Relaxed structures from a DFT study of these cases:
- interstitial Ag in TiSi2 (Fddd)
- Ag on Si's site in TiSi2 (Fddd)
- Ag on Ti's site in TiSi2 (Fddd)
- dissolved Ag in TiSi2 (Fddd)
- Ag migration by the interstitial mechanism in TiSi2 (Fddd)
- Ag migration by the vacancy mechanism in TiSi2 (Fddd)

They can include metastable forms and reference structures, such as a clean host or a free molecule. Learned potentials proposed many of the starting structures, and made any amorphous part.

The perfect supercell (64 Si and 32 Ti atoms), relaxed in r2SCAN:
96
Lattice="0 8.2272 8.5234 0 -8.2272 8.5234 9.5571 -8.2272 0" pbc="T T T"
Si 8.358 -8.943 2.131
Ti 8.359 -6.171 2.13
Si 5.969 -4.829 2.13
Si 3.58 -3.398 2.13
Ti 1.191 -2.057 2.13
Si 1.191 0.715 2.131
Si 9.553 -11 4.261
Si 7.164 -9.569 4.261
Ti 9.553 -8.227 4.261
Si 7.164 -6.886 4.261
Si 4.774 -5.455 4.261
Si 9.553 -5.455 4.261
Ti 2.385 -4.114 4.261
Ti 7.164 -4.114 4.261
Si 4.774 -2.773 4.261
Si 2.385 -1.341 4.261
Ti 4.775 0 4.261
Si 2.385 1.341 4.261
Si 8.359 -13.056 6.392
Ti 8.359 -10.284 6.392
Si 5.969 -8.943 6.392
Si 3.58 -7.512 6.392
Si 8.358 -7.512 6.392
Ti 1.191 -6.17 6.392
Ti 5.969 -6.17 6.392
Si 3.58 -4.829 6.392
Si 8.358 -4.829 6.392
Si 1.191 -3.398 6.392
Si 5.969 -3.398 6.392
Ti 3.58 -2.057 6.392
Ti 8.358 -2.057 6.392
Si 1.191 -0.716 6.392
Si 5.969 -0.716 6.392
Si 3.58 0.716 6.392
Ti 1.191 2.057 6.392
Si 1.191 4.829 6.392
Si 9.553 -15.113 8.523
Si 7.164 -13.682 8.523
Ti 9.553 -12.341 8.523
Si 7.164 -11 8.523
Si 4.775 -9.569 8.523
Si 9.553 -9.569 8.523
Ti 2.385 -8.227 8.523
Ti 7.164 -8.227 8.523
Si 4.775 -6.886 8.523
Si 9.553 -6.886 8.523
Si 2.386 -5.455 8.523
Si 7.164 -5.455 8.523
Ti 4.775 -4.114 8.523
Ti 9.553 -4.114 8.523
Si 2.385 -2.772 8.523
Si 7.164 -2.773 8.523
Si 4.775 -1.341 8.523
Si 9.553 -1.341 8.523
Ti 2.385 0 8.523
Ti 7.164 0 8.523
Si 4.774 1.341 8.523
Si 2.385 2.772 8.523
Ti 4.775 4.113 8.523
Si 2.385 5.455 8.523
Si 8.358 -11.625 10.654
Ti 5.969 -10.284 10.654
Si 3.58 -8.943 10.654
Si 8.358 -8.943 10.654
Si 5.969 -7.512 10.654
Ti 3.58 -6.171 10.654
Ti 8.358 -6.171 10.654
Si 1.191 -4.83 10.654
Si 5.969 -4.829 10.654
Si 3.58 -3.398 10.654
Si 8.359 -3.398 10.654
Ti 1.191 -2.057 10.654
Ti 5.969 -2.057 10.654
Si 3.58 -0.716 10.654
Si 1.191 0.715 10.654
Si 5.969 0.715 10.653
Ti 3.58 2.056 10.654
Si 1.191 3.398 10.654
Si 9.553 -11 12.785
Si 7.164 -9.569 12.784
Ti 9.553 -8.228 12.785
Si 7.164 -6.886 12.784
Si 4.775 -5.455 12.785
Si 9.553 -5.455 12.784
Ti 2.385 -4.114 12.785
Ti 7.164 -4.114 12.785
Si 4.775 -2.773 12.785
Si 2.385 -1.341 12.785
Ti 4.775 0 12.784
Si 2.385 1.341 12.785
Si 8.359 -7.511 14.915
Ti 5.97 -6.17 14.915
Si 3.58 -4.829 14.915
Si 5.97 -3.398 14.915
Ti 3.58 -2.057 14.916
Si 1.191 -0.716 14.915
